Relaxed surfaces of BaNi4 (P-3)

Miller indices refer to the conventional cell with roughly a = 4.2 Å, c = 18.6 Å. A slab's termination, or an adsorbate's site, needn't be the most stable one. Unless it was free, the lattice is the bulk crystal's, which may come from another functional.

A (0001) slab (3 Ba and 12 Ni atoms, net moment 6.3 μB), relaxed in PBEsol with the first 9 atoms held:
15
Lattice="4.2149 0 0 -2.1075 3.6502 0 0 0 30.6173" pbc="T T F"
Ni 2.107 1.217 14.149
Ni 0 0 14.154
Ni 0 2.433 14.333
Ni 1.396 0.022 16.227
Ni 3.498 1.198 16.227
Ni 1.429 2.431 16.227
Ni 0.679 1.22 18.227
Ni -1.391 2.453 18.227
Ni 0.712 3.628 18.227
Ba 0 0 7.914
Ba 0 2.433 11.74
Ni 2.107 1.217 20.115
Ni 0 0 20.313
Ni 0 2.433 20.318
Ba 2.107 1.217 22.657
